Relaxed surfaces of MgTaPd6 (P4/mmm)

Miller indices refer to the conventional cell with roughly a = 4.0 Å, c = 7.9 Å. A slab's termination, or an adsorbate's site, needn't be the most stable one. Unless it was free, the lattice is the bulk crystal's, which may come from another functional.

A (001) slab (1 Mg, 6 Pd and 1 Ta atoms), relaxed in RPBE with the first 4 atoms held:
8
Lattice="4.0062 0 0 0 4.0062 0 0 0 20.8076" pbc="T T F"
Mg 0 0 6.19
Pd 2.003 2.003 6.268
Pd 2.003 0 8.266
Pd 0 2.003 8.266
Ta 0 0 10.192
Pd 2.003 2.003 10.192
Pd 2.003 0 12.061
Pd 0 2.003 12.061

A (001) slab with H added as an adsorbate (1 H, 2 Mg, 12 Pd and 2 Ta atoms), relaxed in RPBE with the first 8 atoms held:
17
Lattice="4.0062 4.0062 0 -4.0062 4.0062 0 0 0 20.8076" pbc="T T F"
Mg 0 0 6.19
Mg 0 4.006 6.19
Pd -2.003 2.003 6.268
Pd 2.003 2.003 6.268
Pd 0 2.003 8.266
Pd -2.003 4.006 8.266
Pd 2.003 4.006 8.266
Pd 0 6.009 8.266
Ta 0 0 10.156
Pd -2.003 2.003 10.164
Pd 2.003 2.003 10.212
Ta 0 4.006 10.156
Pd -0.008 2.003 12.069
Pd -2.003 3.998 12.069
Pd 2.003 4.014 12.069
Pd 0.008 6.009 12.069
H -2.003 2.003 12.486

A (001) slab with H added as an adsorbate (1 H, 2 Mg, 12 Pd and 2 Ta atoms), relaxed in RPBE with the first 8 atoms held:
17
Lattice="4.0062 4.0062 0 -4.0062 4.0062 0 0 0 20.8076" pbc="T T F"
Pd 0 2.003 6.252
Pd -2.003 4.006 6.252
Pd 2.003 4.006 6.252
Pd 0 6.009 6.252
Ta 0 0 8.121
Pd -2.003 2.003 8.121
Pd 2.003 2.003 8.121
Ta 0 4.006 8.121
Pd -2.003 4.006 9.981
Pd 0 2.003 10.059
Pd 2.003 4.006 10.137
Pd 0 6.009 10.059
Pd -2.003 2.282 12.115
Mg 0.175 4.006 12.117
Mg 3.831 4.006 12.117
Pd -2.003 5.731 12.115
H -2.003 4.006 12.772

A (001) slab with H added as an adsorbate (1 H, 2 Mg, 12 Pd and 2 Ta atoms), relaxed in RPBE with the first 8 atoms held:
17
Lattice="4.0062 4.0062 0 -4.0062 4.0062 0 0 0 20.8076" pbc="T T F"
Pd 0 2.003 6.252
Pd -2.003 4.006 6.252
Pd 2.003 4.006 6.252
Pd 0 6.009 6.252
Ta 0 0 8.121
Pd -2.003 2.003 8.121
Pd 2.003 2.003 8.121
Ta 0 4.006 8.121
Pd 1.991 4.003 10.044
Pd -0.004 5.997 10.044
Pd 0 1.993 10.066
Pd -2.013 4.006 10.066
Pd -1.999 2.008 12.046
Pd 2.014 2.014 12.082
Mg -0.014 3.992 12.155
Mg 3.97 3.97 12.177
H 2.715 2.715 13.396

A (001) slab with CO added as an adsorbate (1 C, 2 Mg, 1 O, 12 Pd and 2 Ta atoms), relaxed in RPBE with the first 8 atoms held:
18
Lattice="4.0062 4.0062 0 -4.0062 4.0062 0 0 0 20.8076" pbc="T T F"
Pd 0 2.003 6.252
Pd -2.003 4.006 6.252
Pd 2.003 4.006 6.252
Pd 0 6.009 6.252
Ta 0 0 8.121
Pd -2.003 2.003 8.121
Pd 2.003 2.003 8.121
Ta 0 4.006 8.121
Pd 0.016 2.003 10.056
Pd -2.003 4.022 10.056
Pd 2.003 3.991 10.057
Pd -0.015 6.009 10.056
Pd -2.003 2.003 12.011
Mg 0.001 0 12.092
Mg 0 4.006 12.092
Pd 2.004 2.004 12.221
C 2.003 2.003 14.136
O 2.004 2.003 15.297

A (001) slab with CO added as an adsorbate (1 C, 2 Mg, 1 O, 12 Pd and 2 Ta atoms), relaxed in RPBE with the first 8 atoms held:
18
Lattice="4.0062 4.0062 0 -4.0062 4.0062 0 0 0 20.8076" pbc="T T F"
Mg 0 0 6.19
Mg 0 4.006 6.19
Pd -2.003 2.003 6.268
Pd 2.003 2.003 6.268
Pd 0 2.003 8.266
Pd -2.003 4.006 8.266
Pd 2.003 4.006 8.266
Pd 0 6.009 8.266
Pd -1.926 2.004 10.198
Pd 1.925 2.004 10.199
Ta 0 4.021 10.187
Ta 0 7.997 10.192
Pd -0.001 6.005 12.03
Pd -2.006 4.005 12.053
Pd 2.004 4.006 12.053
Pd -0.002 2.005 12.282
C -0.004 2.038 14.22
O -0.005 2.052 15.375
